Relaxed structures from a DFT study of these cases:
- a 2-atom Cu cluster on monolayer 1T-PtSe2
- a single Cu adatom on monolayer 1T-PtSe2
- a 3-atom Cu cluster on monolayer 1T-PtSe2
- a 4-atom Cu cluster on monolayer 1T-PtSe2
- a 5-atom Cu cluster on monolayer 1T-PtSe2
- a 6-atom Cu cluster on monolayer 1T-PtSe2

They can include metastable forms and reference structures, such as a clean host or a free molecule. Learned potentials proposed many of the starting structures, and made any amorphous part.

A slab (Cu3Pt16Se32, net moment 1 μB), relaxed in r2SCAN+rVV10:
51
Lattice="14.7368 0 0 7.3684 12.7624 0 0 0 21.2" pbc="T T F"
Se 7.355 2.163 1.932
Se 5.551 5.289 1.932
Se 9.143 5.279 1.917
Se 3.667 2.117 1.982
Se 11.06 2.116 2.004
Se 14.725 2.116 2.008
Se 12.885 5.343 2.038
Se 16.555 5.311 1.981
Se 7.362 8.52 2.004
Se 11.069 8.487 2.038
Se 14.754 8.518 2.023
Se 18.419 8.523 2.004
Se 9.196 11.694 2.008
Se 12.876 11.682 1.98
Se 16.591 11.69 2.004
Se 20.253 11.693 2.035
Pt 7.365 0.018 3.278
Pt 5.521 3.187 3.288
Pt 9.2 3.195 3.287
Pt 12.888 3.196 3.333
Pt 16.572 3.187 3.316
Pt 3.698 6.369 3.278
Pt 7.367 6.37 3.287
Pt 11.014 6.359 3.328
Pt 14.754 6.383 3.347
Pt 9.212 9.563 3.333
Pt 12.905 9.585 3.347
Pt 16.587 9.577 3.338
Pt 11.046 12.759 3.317
Pt 22.099 12.759 3.347
Pt 11.04 0.017 3.351
Pt 5.535 9.552 3.351
Se 5.531 1.07 4.616
Se 9.179 1.084 4.635
Se 11.025 4.248 4.644
Se 3.692 4.255 4.616
Se 7.363 4.251 4.608
Se 5.528 7.407 4.635
Se 9.191 7.424 4.644
Se 1.847 1.067 4.652
Se 12.889 1.075 4.67
Se 14.736 4.252 4.655
Se 16.61 7.412 4.687
Se 7.376 10.625 4.67
Se 11.05 10.635 4.655
Se 14.724 10.679 4.687
Se 18.46 10.658 4.736
Se 13.057 7.538 4.806
Cu 16.722 9.652 6.03
Cu 14.655 8.462 6.285
Cu 15.911 9.187 8.109

A slab (Cu3Pt16Se32, net moment 1 μB), relaxed in r2SCAN+rVV10:
51
Lattice="14.7368 0 0 7.3684 12.7624 0 0 0 21.2" pbc="T T F"
Se 3.684 2.127 2.021
Se 7.352 2.123 2.013
Se 11.048 2.131 1.988
Se 14.737 2.13 1.984
Se 5.515 5.305 2.014
Se 9.217 5.322 1.994
Se 12.899 5.326 2
Se 16.595 5.315 2.028
Se 7.369 8.502 1.988
Se 11.062 8.508 2
Se 14.737 8.508 2.013
Se 18.413 8.566 1.957
Se 9.213 11.698 1.984
Se 12.9 11.713 2.027
Se 16.625 11.664 1.958
Se 20.259 11.697 1.96
Pt 5.512 3.182 3.347
Pt 9.23 3.179 3.323
Pt 12.897 3.189 3.312
Pt 16.566 3.173 3.337
Pt 7.368 6.404 3.323
Pt 11.057 6.384 3.328
Pt 14.741 6.383 3.337
Pt 18.425 6.404 3.335
Pt 9.21 9.575 3.312
Pt 12.898 9.575 3.337
Pt 16.585 9.576 3.321
Pt 20.264 9.583 3.3
Pt 11.031 12.76 3.336
Pt 14.758 12.754 3.334
Pt 18.431 12.757 3.3
Pt 22.102 12.761 3.305
Se 9.23 1.05 4.642
Se 12.897 1.06 4.634
Se 7.392 4.267 4.617
Se 11.065 4.251 4.648
Se 5.525 7.468 4.642
Se 9.213 7.457 4.648
Se 7.367 10.64 4.634
Se 18.434 10.643 4.633
Se 1.827 1.055 4.668
Se 5.443 1.063 4.731
Se 3.643 4.181 4.733
Se 14.728 4.247 4.652
Se 12.896 7.446 4.66
Se 16.582 7.462 4.66
Se 11.042 10.631 4.652
Se 14.753 10.629 4.66
Cu 4.736 2.736 6.277
Cu 6.75 3.888 6.758
Cu 5.458 3.133 8.454

A slab (Cu3Pt16Se32, net moment 1 μB), relaxed in r2SCAN+rVV10:
51
Lattice="14.7368 0 0 7.3684 12.7624 0 0 0 21.2" pbc="T T F"
Se 9.212 5.47 1.823
Se 7.358 8.582 1.791
Se 9.146 11.715 1.815
Se 11.091 8.559 1.877
Se 20.223 11.739 1.895
Se 14.733 2.165 1.96
Se 5.531 5.233 2.024
Se 12.904 5.311 1.959
Se 16.585 5.311 1.992
Se 14.751 8.519 2.007
Se 18.378 8.495 1.966
Se 10.968 2.103 2.118
Se 3.757 2.168 2.053
Se 12.987 11.777 2.076
Se 16.521 11.724 2.163
Se 7.41 2.08 2.261
Pt 14.718 0.009 3.22
Pt 11.055 6.427 3.222
Pt 7.381 6.458 3.179
Pt 9.199 9.603 3.155
Pt 20.264 9.58 3.198
Pt 11.007 12.748 3.246
Pt 12.886 3.195 3.314
Pt 16.578 3.191 3.32
Pt 3.694 6.375 3.309
Pt 14.735 6.375 3.305
Pt 12.893 9.58 3.303
Pt 9.226 3.326 3.352
Pt 16.583 9.544 3.375
Pt 18.441 12.714 3.4
Pt 5.53 3.199 3.479
Pt 14.755 12.708 3.596
Se 9.207 7.514 4.503
Se 7.367 10.634 4.504
Se 1.804 1.025 4.579
Se 12.937 1.058 4.635
Se 11.075 4.345 4.619
Se 14.731 4.251 4.626
Se 12.873 7.446 4.601
Se 16.59 7.405 4.648
Se 5.565 7.484 4.556
Se 10.992 10.626 4.553
Se 3.639 4.288 4.704
Se 18.5 10.55 4.653
Se 7.394 4.461 4.81
Se 14.703 10.501 4.767
Se 5.352 0.993 4.856
Se 9.401 0.491 5.267
Cu 8.629 2.593 5.675
Cu 6.258 2.833 6.118
Cu 7.255 0.687 6.237

A slab (Cu3Pt16Se32, net moment 0.5 μB), relaxed in r2SCAN+rVV10:
51
Lattice="14.7368 0 0 7.3684 12.7624 0 0 0 21.2" pbc="T T F"
Se 7.314 2.131 1.911
Se 16.594 11.693 1.949
Se 12.874 11.772 1.887
Se 3.662 2.143 1.97
Se 11.076 2.119 1.969
Se 14.775 2.111 2.025
Se 5.53 5.339 2.016
Se 9.223 5.338 2.025
Se 12.882 5.337 2.023
Se 16.585 5.291 2.037
Se 11.024 8.487 2.014
Se 14.76 8.491 1.956
Se 18.448 8.497 2.016
Se 9.19 11.709 2.007
Se 20.284 11.676 2.02
Se 7.399 8.49 2.082
Pt 7.36 0.012 3.242
Pt 12.903 9.617 3.224
Pt 3.68 0.015 3.29
Pt 5.513 3.19 3.299
Pt 9.183 3.164 3.263
Pt 12.889 3.178 3.323
Pt 14.745 6.4 3.34
Pt 16.587 9.576 3.297
Pt 18.422 12.753 3.302
Pt 1.856 3.173 3.373
Pt 3.688 6.378 3.352
Pt 7.373 6.351 3.384
Pt 11.054 6.388 3.367
Pt 5.538 9.562 3.366
Pt 9.229 9.586 3.382
Pt 7.372 12.755 3.357
Se 5.533 1.058 4.596
Se 9.19 1.052 4.589
Se 7.369 4.196 4.645
Se 12.934 7.564 4.622
Se 18.406 10.641 4.646
Se 11.103 10.669 4.621
Se 14.727 10.661 4.57
Se 1.86 1.046 4.677
Se 12.883 1.054 4.653
Se 3.7 4.245 4.677
Se 10.98 4.194 4.687
Se 14.655 4.29 4.738
Se 5.524 7.43 4.693
Se 16.583 7.465 4.655
Se 7.374 10.642 4.698
Se 9.215 7.374 4.792
Cu 12.825 4.878 6.232
Cu 10.62 6.001 6.221
Cu 12.538 7.092 6.91

A slab (Cu3Pt16Se32, net moment 0.5 μB), relaxed in r2SCAN+rVV10:
51
Lattice="14.7368 0 0 7.3684 12.7624 0 0 0 21.2" pbc="T T F"
Se 5.521 5.352 1.937
Se 7.337 8.497 1.939
Se 18.478 8.474 1.938
Se 3.673 2.122 2.007
Se 7.384 2.116 1.972
Se 11.07 2.123 2.009
Se 14.752 2.119 2.046
Se 9.222 5.311 1.972
Se 12.908 5.305 2.009
Se 16.572 5.306 2.016
Se 11.07 8.501 1.972
Se 14.756 8.524 2.03
Se 9.208 11.711 2.006
Se 12.875 11.71 2.003
Se 16.576 11.675 2.029
Se 20.269 11.711 2.015
Pt 3.678 0.003 3.33
Pt 7.362 0.014 3.324
Pt 5.532 3.207 3.282
Pt 9.216 3.191 3.31
Pt 3.689 6.385 3.305
Pt 7.366 6.383 3.278
Pt 11.056 6.377 3.309
Pt 14.742 6.385 3.338
Pt 5.525 9.565 3.305
Pt 9.198 9.559 3.282
Pt 12.879 9.57 3.325
Pt 16.616 9.551 3.337
Pt 18.421 12.756 3.338
Pt 1.858 3.206 3.363
Pt 12.902 3.186 3.35
Pt 7.362 12.741 3.361
Se 9.207 1.067 4.646
Se 3.717 4.274 4.646
Se 7.364 4.264 4.609
Se 11.046 4.259 4.648
Se 5.534 7.44 4.617
Se 9.201 7.444 4.609
Se 12.89 7.445 4.646
Se 7.367 10.598 4.646
Se 1.817 1.076 4.74
Se 5.546 1.092 4.678
Se 12.887 1.055 4.679
Se 14.74 4.265 4.678
Se 16.601 7.439 4.657
Se 11.033 10.602 4.678
Se 18.437 10.62 4.656
Se 14.594 10.718 4.761
Cu 3.539 0.073 6.051
Cu 13.001 11.661 6.263
Cu 11.764 12.351 8.107

A slab (Cu3Pt16Se32, net moment 1 μB), relaxed in r2SCAN+rVV10:
51
Lattice="14.7368 0 0 7.3684 12.7624 0 0 0 21.2" pbc="T T F"
Se 7.44 2.086 1.846
Se 11.066 2.119 1.931
Se 14.65 2.072 1.906
Se 3.642 2.164 1.942
Se 9.215 5.322 1.917
Se 5.5 5.355 1.939
Se 11.06 8.512 1.937
Se 12.891 11.704 1.923
Se 16.587 11.671 1.948
Se 12.928 5.312 1.963
Se 16.627 5.297 2.046
Se 7.367 8.52 1.956
Se 14.76 8.486 1.974
Se 18.426 8.518 1.982
Se 9.205 11.705 1.952
Se 20.267 11.679 1.958
Pt 5.532 3.217 3.145
Pt 7.366 0.018 3.235
Pt 9.201 3.186 3.229
Pt 3.687 0.015 3.253
Pt 1.88 3.187 3.32
Pt 12.883 3.165 3.279
Pt 3.736 6.33 3.339
Pt 7.378 6.382 3.254
Pt 11.058 6.379 3.257
Pt 14.741 6.377 3.317
Pt 5.53 9.562 3.303
Pt 9.22 9.575 3.272
Pt 12.902 9.579 3.262
Pt 16.597 9.578 3.303
Pt 7.366 12.761 3.285
Pt 18.419 12.757 3.264
Se 5.521 1.13 4.538
Se 7.332 4.239 4.541
Se 12.881 1.05 4.603
Se 1.851 1.062 4.612
Se 9.2 1.074 4.57
Se 11.028 4.251 4.588
Se 5.563 7.424 4.64
Se 9.222 7.436 4.583
Se 12.872 7.459 4.602
Se 7.385 10.631 4.616
Se 11.068 10.649 4.582
Se 18.43 10.648 4.62
Se 14.729 10.666 4.595
Se 14.665 4.27 4.663
Se 16.503 7.485 4.7
Cu 3.955 4.136 4.769
Cu 16.532 3.81 5.927
Cu 17.787 6.074 5.958
Se 3.674 4.231 7.138

A slab (Cu3Pt16Se32), relaxed in PBEsol:
51
Lattice="14.8016 0 0 7.4008 12.8186 0 0 0 21.2933" pbc="T T F"
Se 7.335 2.137 1.948
Se 12.923 11.827 1.934
Se 11.126 2.128 2.013
Se 3.663 2.152 2.022
Se 14.822 8.534 1.997
Se 16.668 11.747 1.991
Se 14.833 2.124 2.084
Se 16.666 5.308 2.082
Se 5.554 5.36 2.06
Se 9.256 5.357 2.052
Se 12.945 5.36 2.065
Se 7.432 8.529 2.125
Se 11.076 8.534 2.055
Se 18.532 8.535 2.059
Se 9.233 11.741 2.072
Se 20.375 11.728 2.067
Pt 12.961 9.664 3.238
Pt 3.693 0.016 3.314
Pt 7.391 0.011 3.253
Pt 5.533 3.202 3.312
Pt 9.215 3.173 3.263
Pt 12.951 3.197 3.347
Pt 16.66 9.619 3.307
Pt 18.503 12.81 3.317
Pt 1.858 3.189 3.406
Pt 3.706 6.406 3.367
Pt 7.407 6.38 3.394
Pt 11.104 6.417 3.367
Pt 14.815 6.431 3.35
Pt 5.563 9.604 3.383
Pt 9.272 9.622 3.41
Pt 7.404 12.809 3.38
Se 5.558 1.063 4.582
Se 9.227 1.059 4.568
Se 12.938 1.061 4.642
Se 7.404 4.216 4.621
Se 16.657 7.501 4.636
Se 12.994 7.594 4.61
Se 11.157 10.714 4.614
Se 14.794 10.708 4.554
Se 18.487 10.687 4.629
Se 1.864 1.049 4.675
Se 11.025 4.202 4.657
Se 3.72 4.266 4.667
Se 14.743 4.311 4.716
Se 5.551 7.461 4.677
Se 7.406 10.684 4.69
Se 9.258 7.418 4.759
Cu 10.781 6.104 6.095
Cu 12.884 4.807 6.166
Cu 12.749 7.02 6.897

A slab (Cu3Pt16Se32), relaxed in rev-vdW-DF2:
51
Lattice="14.8747 0 0 7.4374 12.8819 0 0 0 21.3984" pbc="T T F"
Se 7.381 2.151 1.944
Se 12.992 11.882 1.923
Se 11.172 2.138 1.996
Se 3.688 2.162 2.006
Se 5.581 5.384 2.046
Se 9.303 5.381 2.047
Se 13.004 5.392 2.048
Se 11.132 8.574 2.043
Se 14.897 8.578 1.986
Se 18.619 8.577 2.044
Se 9.282 11.801 2.049
Se 16.747 11.803 1.982
Se 20.473 11.787 2.047
Se 14.91 2.133 2.055
Se 16.747 5.335 2.063
Se 7.466 8.57 2.105
Pt 3.713 0.015 3.33
Pt 7.429 0.012 3.278
Pt 5.563 3.218 3.333
Pt 9.265 3.191 3.295
Pt 13.015 3.21 3.347
Pt 13.025 9.709 3.262
Pt 16.742 9.666 3.33
Pt 18.594 12.873 3.333
Pt 1.87 3.203 3.413
Pt 3.722 6.437 3.382
Pt 7.441 6.413 3.41
Pt 11.158 6.449 3.391
Pt 14.885 6.462 3.365
Pt 5.589 9.652 3.394
Pt 9.316 9.671 3.42
Pt 7.442 12.873 3.386
Se 5.584 1.068 4.634
Se 9.276 1.063 4.625
Se 14.867 10.76 4.609
Se 1.872 1.055 4.716
Se 13.005 1.069 4.68
Se 7.439 4.241 4.677
Se 11.104 4.226 4.708
Se 3.735 4.286 4.713
Se 5.576 7.5 4.723
Se 16.737 7.533 4.685
Se 13.059 7.632 4.66
Se 7.441 10.739 4.731
Se 18.581 10.74 4.678
Se 11.208 10.766 4.662
Se 14.797 4.329 4.76
Se 9.297 7.459 4.807
Cu 10.806 6.129 6.22
Cu 12.978 4.907 6.321
Cu 12.751 7.149 7.037

A slab (Cu3Pt16Se32, net moment 0.4 μB), relaxed in PBEsol:
51
Lattice="14.8016 0 0 7.4008 12.8186 0 0 0 21.2933" pbc="T T F"
Se 3.688 2.137 2.046
Se 7.415 2.129 2.01
Se 9.26 5.336 2.015
Se 5.542 5.38 1.988
Se 7.365 8.534 1.988
Se 11.115 8.538 2.011
Se 18.551 8.517 1.996
Se 9.244 11.761 2.045
Se 12.934 11.759 2.029
Se 11.121 2.13 2.053
Se 14.821 2.126 2.094
Se 12.968 5.328 2.054
Se 16.645 5.331 2.067
Se 14.826 8.56 2.078
Se 16.652 11.722 2.076
Se 20.357 11.761 2.065
Pt 3.697 0.001 3.33
Pt 7.392 0.015 3.328
Pt 5.556 3.22 3.296
Pt 9.256 3.204 3.32
Pt 3.704 6.415 3.327
Pt 7.398 6.411 3.296
Pt 11.104 6.405 3.321
Pt 5.547 9.608 3.326
Pt 9.24 9.602 3.296
Pt 12.934 9.614 3.331
Pt 1.868 3.219 3.382
Pt 12.96 3.2 3.365
Pt 14.807 6.412 3.357
Pt 16.687 9.594 3.363
Pt 7.397 12.796 3.38
Pt 18.503 12.813 3.355
Se 9.244 1.072 4.625
Se 3.736 4.291 4.633
Se 7.397 4.28 4.592
Se 11.094 4.277 4.629
Se 5.559 7.473 4.61
Se 9.243 7.477 4.592
Se 12.944 7.481 4.627
Se 7.402 10.643 4.632
Se 1.837 1.075 4.719
Se 5.566 1.086 4.657
Se 12.945 1.062 4.666
Se 14.804 4.281 4.667
Se 16.671 7.47 4.652
Se 11.09 10.658 4.657
Se 18.518 10.67 4.65
Se 14.653 10.77 4.733
Cu 3.561 0.069 6.01
Cu 13.055 11.708 6.222
Cu 11.817 12.406 8.063

A slab (Cu3Pt16Se32, net moment 0.5 μB), relaxed in rev-vdW-DF2:
51
Lattice="14.8747 0 0 7.4374 12.8819 0 0 0 21.3984" pbc="T T F"
Se 3.708 2.141 2.038
Se 7.453 2.138 1.997
Se 11.175 2.14 2.038
Se 5.571 5.404 1.967
Se 9.307 5.362 2
Se 13.031 5.355 2.039
Se 16.726 5.358 2.047
Se 7.404 8.576 1.967
Se 11.172 8.579 1.998
Se 18.647 8.556 1.971
Se 9.296 11.821 2.037
Se 12.994 11.82 2.03
Se 20.457 11.82 2.046
Se 14.893 2.137 2.078
Se 14.896 8.603 2.061
Se 16.733 11.782 2.06
Pt 5.584 3.237 3.312
Pt 9.303 3.22 3.338
Pt 3.723 6.447 3.338
Pt 7.435 6.442 3.308
Pt 11.159 6.436 3.339
Pt 9.285 9.648 3.312
Pt 5.575 9.655 3.336
Pt 3.715 0.002 3.364
Pt 7.429 0.016 3.351
Pt 1.876 3.237 3.396
Pt 13.024 3.216 3.381
Pt 14.88 6.444 3.372
Pt 16.771 9.64 3.372
Pt 12.997 9.661 3.353
Pt 7.432 12.859 3.395
Pt 18.593 12.876 3.371
Se 7.434 4.303 4.64
Se 9.287 7.513 4.64
Se 5.6 1.103 4.707
Se 9.292 1.078 4.676
Se 13.009 1.066 4.713
Se 3.753 4.315 4.678
Se 11.149 4.298 4.679
Se 14.878 4.304 4.713
Se 5.586 7.51 4.65
Se 13.009 7.517 4.678
Se 16.755 7.509 4.694
Se 7.435 10.694 4.678
Se 11.138 10.7 4.707
Se 18.609 10.719 4.692
Se 1.837 1.085 4.774
Se 14.726 10.822 4.789
Cu 3.57 0.074 6.117
Cu 13.137 11.752 6.351
Cu 11.867 12.473 8.203

A slab (Cu4Pt16Se32), relaxed in r2SCAN+rVV10:
52
Lattice="14.7368 0 0 7.3684 12.7624 0 0 0 21.2" pbc="T T F"
Se 12.871 11.685 1.932
Se 3.705 2.122 1.975
Se 7.369 2.104 2.008
Se 11.077 2.141 2.046
Se 14.723 2.151 2.034
Se 5.519 5.317 2.006
Se 9.205 5.313 1.997
Se 12.909 5.294 2.034
Se 16.567 5.311 2.034
Se 7.359 8.503 1.992
Se 11.043 8.541 1.951
Se 14.743 8.528 1.975
Se 18.417 8.502 2.006
Se 9.233 11.675 1.952
Se 16.56 11.711 2.009
Se 20.256 11.697 1.998
Pt 1.867 3.17 3.341
Pt 5.529 3.184 3.322
Pt 9.205 3.205 3.344
Pt 7.364 6.382 3.324
Pt 11.05 6.405 3.305
Pt 14.731 6.413 3.341
Pt 18.418 6.38 3.342
Pt 5.525 9.568 3.325
Pt 9.21 9.571 3.304
Pt 12.891 9.577 3.291
Pt 16.574 9.577 3.322
Pt 7.388 12.748 3.306
Pt 14.693 12.737 3.311
Pt 11.055 12.756 3.291
Pt 18.431 12.751 3.344
Pt 12.901 3.194 3.399
Se 1.857 1.029 4.643
Se 5.505 1.051 4.64
Se 9.212 7.457 4.634
Se 12.872 7.475 4.643
Se 7.379 10.63 4.635
Se 11.056 10.637 4.62
Se 14.716 10.623 4.64
Se 12.939 1.021 4.679
Se 9.211 1.064 4.674
Se 3.7 4.244 4.658
Se 7.363 4.255 4.654
Se 11.038 4.314 4.679
Se 14.764 4.27 4.703
Se 5.53 7.447 4.654
Se 16.578 7.463 4.658
Se 18.419 10.631 4.654
Cu 10.244 1.664 6.669
Cu 13.834 3.739 6.766
Cu 12.608 1.714 6.854
Cu 11.468 3.687 6.858

A slab (Cu4Pt16Se32), relaxed in r2SCAN+rVV10:
52
Lattice="14.7368 0 0 7.3684 12.7624 0 0 0 21.2" pbc="T T F"
Se 3.648 2.106 1.911
Se 14.74 2.128 1.922
Se 12.935 5.226 1.941
Se 16.544 5.297 1.911
Se 11.071 8.519 1.906
Se 9.152 11.78 1.942
Se 7.412 2.155 2.047
Se 5.565 5.34 2.022
Se 14.773 8.508 1.959
Se 18.466 8.532 2.045
Se 12.913 11.73 1.959
Se 16.589 11.705 2.028
Se 11.014 2.136 2.091
Se 9.174 5.317 2.054
Se 7.35 8.477 2.053
Se 20.251 11.662 2.09
Pt 11.083 6.407 3.248
Pt 9.248 9.585 3.248
Pt 3.669 0.011 3.269
Pt 7.369 0.008 3.335
Pt 5.494 3.182 3.289
Pt 16.566 3.183 3.25
Pt 14.739 6.362 3.268
Pt 18.397 6.358 3.289
Pt 12.912 9.582 3.252
Pt 16.586 9.568 3.335
Pt 14.709 0.033 3.351
Pt 12.91 3.15 3.351
Pt 9.217 3.211 3.428
Pt 7.367 6.381 3.405
Pt 5.546 9.568 3.427
Pt 18.414 12.759 3.386
Se 1.843 1.085 4.608
Se 5.494 1.065 4.616
Se 3.644 4.231 4.594
Se 14.756 4.245 4.607
Se 16.564 7.416 4.616
Se 9.32 7.507 4.639
Se 12.909 7.454 4.568
Se 11.067 10.642 4.568
Se 14.72 10.626 4.627
Se 9.198 1.055 4.712
Se 12.893 1.063 4.711
Se 11.056 4.363 4.741
Se 7.463 10.583 4.74
Se 18.408 10.629 4.711
Se 7.283 4.217 4.78
Se 5.45 7.391 4.778
Cu 9.24 5.043 6.2
Cu 7.056 6.205 6.213
Cu 7.148 8.676 6.207
Cu 8.924 7.279 6.994

A slab (Cu4Pt16Se32), relaxed in r2SCAN+rVV10:
52
Lattice="14.7368 0 0 7.3684 12.7624 0 0 0 21.2" pbc="T T F"
Se 11.037 8.662 1.847
Se 9.256 11.656 1.903
Se 12.867 11.693 1.904
Se 3.679 2.148 1.969
Se 7.377 2.171 1.977
Se 14.719 2.164 1.99
Se 5.521 5.335 2.016
Se 16.587 5.335 2.014
Se 7.364 8.491 2.004
Se 14.757 8.5 2.004
Se 16.605 11.683 2.008
Se 20.242 11.707 2.018
Se 11.05 2.108 2.064
Se 9.249 5.305 2.063
Se 12.867 5.291 2.058
Se 18.417 8.528 2.052
Pt 5.52 3.199 3.315
Pt 16.581 3.2 3.317
Pt 7.381 6.381 3.341
Pt 14.728 6.383 3.336
Pt 11.058 6.454 3.283
Pt 5.556 9.578 3.349
Pt 9.219 9.568 3.288
Pt 12.883 9.577 3.263
Pt 7.4 12.758 3.264
Pt 11.049 12.755 3.256
Pt 14.699 12.753 3.258
Pt 9.197 3.185 3.383
Pt 12.901 3.176 3.385
Pt 18.423 6.393 3.355
Pt 16.553 9.573 3.369
Pt 18.419 12.739 3.372
Se 1.853 1.046 4.594
Se 5.511 1.048 4.595
Se 9.114 1.02 4.632
Se 9.237 7.471 4.633
Se 12.872 7.48 4.616
Se 11.058 10.639 4.586
Se 7.409 10.654 4.635
Se 14.686 10.656 4.626
Se 12.943 1.023 4.729
Se 3.685 4.249 4.654
Se 7.352 4.258 4.672
Se 14.748 4.26 4.667
Se 5.546 7.449 4.674
Se 16.564 7.444 4.68
Se 18.462 10.606 4.752
Se 11.06 4.073 4.862
Cu 18.915 12.454 6.216
Cu 11.432 2.223 6.336
Cu 9.541 0.829 6.853
Cu 11.328 0.781 8.289

A slab (Cu4Pt16Se32), relaxed in r2SCAN+rVV10:
52
Lattice="14.7368 0 0 7.3684 12.7624 0 0 0 21.2" pbc="T T F"
Se 16.305 11.518 1.705
Se 12.79 11.613 1.833
Se 3.654 2.145 1.95
Se 7.362 2.162 1.881
Se 9.233 5.319 2.034
Se 16.577 5.329 2.011
Se 5.528 5.352 1.974
Se 11.014 8.426 2.019
Se 7.344 8.515 2.018
Se 14.719 8.487 1.955
Se 18.427 8.553 2.013
Se 9.14 11.675 1.979
Se 11.154 2.095 2.119
Se 14.747 2.147 2.119
Se 12.867 5.256 2.08
Se 20.28 11.786 2.138
Pt 14.63 12.717 3.126
Pt 11.028 12.749 3.231
Pt 18.309 12.691 3.244
Pt 5.524 3.197 3.252
Pt 9.194 3.175 3.297
Pt 7.364 6.385 3.329
Pt 14.735 6.386 3.33
Pt 18.428 6.411 3.315
Pt 12.857 9.545 3.258
Pt 9.197 9.56 3.322
Pt 16.528 9.577 3.283
Pt 0.076 0.024 3.442
Pt 1.88 3.218 3.36
Pt 11.046 6.37 3.403
Pt 20.274 9.601 3.361
Pt 12.96 3.198 3.495
Se 9.051 0.982 4.427
Se 5.505 1.048 4.533
Se 14.672 10.663 4.527
Se 7.344 4.233 4.611
Se 3.74 4.279 4.633
Se 16.581 7.464 4.648
Se 11.052 10.648 4.592
Se 1.971 1.092 4.69
Se 14.829 4.322 4.745
Se 5.527 7.448 4.654
Se 9.19 7.45 4.686
Se 12.909 7.46 4.666
Se 7.391 10.628 4.696
Se 18.398 10.631 4.682
Se 10.992 4.155 4.771
Se 13.574 1.375 5.192
Cu 19.1 12.755 5.673
Cu 11.482 2.333 6.206
Cu 9.62 0.818 6.62
Cu 11.452 0.708 7.968

A slab (Cu4Pt16Se32), relaxed in r2SCAN+rVV10:
52
Lattice="14.7368 0 0 7.3684 12.7624 0 0 0 21.2" pbc="T T F"
Se 14.74 2.139 1.946
Se 12.925 5.3 1.923
Se 16.569 5.308 1.945
Se 3.696 2.12 1.983
Se 7.371 2.122 2.005
Se 11.042 2.141 1.974
Se 5.534 5.318 2.002
Se 9.225 5.331 2.006
Se 11.048 8.49 2.007
Se 14.72 8.512 1.976
Se 18.436 8.53 2.041
Se 9.214 11.691 2.003
Se 12.899 11.699 2.005
Se 16.591 11.691 2.034
Se 20.251 11.674 2.04
Se 7.346 8.523 2.055
Pt 3.688 0.002 3.325
Pt 11.057 0.028 3.344
Pt 14.74 0.023 3.314
Pt 5.527 3.186 3.324
Pt 9.214 3.196 3.322
Pt 12.9 3.194 3.282
Pt 16.577 3.192 3.285
Pt 11.098 6.356 3.297
Pt 14.736 6.375 3.282
Pt 18.403 6.367 3.314
Pt 12.893 9.566 3.322
Pt 16.557 9.554 3.346
Pt 14.739 12.761 3.339
Pt 7.359 6.369 3.351
Pt 9.216 9.585 3.354
Pt 20.257 9.575 3.407
Se 1.841 1.083 4.631
Se 12.912 1.099 4.645
Se 3.668 4.244 4.631
Se 11.077 4.245 4.632
Se 14.737 4.254 4.606
Se 12.915 7.429 4.633
Se 16.557 7.411 4.646
Se 5.524 1.065 4.653
Se 9.209 1.081 4.66
Se 7.37 4.246 4.656
Se 5.48 7.399 4.687
Se 9.213 7.441 4.684
Se 11.062 10.638 4.658
Se 14.721 10.628 4.661
Se 7.384 10.697 4.687
Se 18.394 10.652 4.71
Cu 8.2 8.031 6.689
Cu 19.349 10.087 6.75
Cu 5.839 8.072 6.859
Cu 6.973 10.046 6.858

A slab (Cu4Pt16Se32), relaxed in r2SCAN+rVV10:
52
Lattice="14.7368 0 0 7.3684 12.7624 0 0 0 21.2" pbc="T T F"
Se 3.664 2.116 1.948
Se 7.323 2.108 1.897
Se 16.606 5.244 1.937
Se 5.487 5.289 1.898
Se 14.754 8.519 1.922
Se 12.845 11.758 1.937
Se 11.099 2.159 2.044
Se 9.258 5.346 2.029
Se 7.419 8.532 2.045
Se 18.457 8.514 1.955
Se 16.603 11.727 1.954
Se 20.275 11.706 2.025
Se 14.691 2.138 2.076
Se 12.856 5.323 2.069
Se 11.038 8.472 2.069
Se 9.197 11.653 2.076
Pt 5.508 3.18 3.247
Pt 3.668 0.015 3.336
Pt 7.356 0.01 3.255
Pt 11.055 0.011 3.332
Pt 1.848 3.169 3.337
Pt 9.175 3.182 3.279
Pt 3.687 6.366 3.257
Pt 7.343 6.355 3.28
Pt 14.769 6.406 3.264
Pt 5.537 9.568 3.333
Pt 12.932 9.588 3.264
Pt 16.6 9.584 3.259
Pt 12.901 3.211 3.434
Pt 11.048 6.379 3.431
Pt 9.232 9.567 3.434
Pt 22.101 12.76 3.377
Se 5.533 1.076 4.601
Se 9.174 1.067 4.608
Se 7.324 4.229 4.586
Se 3.699 4.253 4.602
Se 5.511 7.412 4.609
Se 16.603 7.456 4.578
Se 18.41 10.629 4.627
Se 14.759 10.652 4.577
Se 1.844 1.065 4.698
Se 12.887 1.053 4.707
Se 14.745 4.361 4.743
Se 13.012 7.513 4.655
Se 7.356 10.634 4.708
Se 11.149 10.588 4.743
Se 10.959 4.201 4.795
Se 9.119 7.391 4.796
Cu 12.905 5.029 6.177
Cu 10.708 6.182 6.21
Cu 10.816 8.659 6.179
Cu 12.571 7.251 7.004
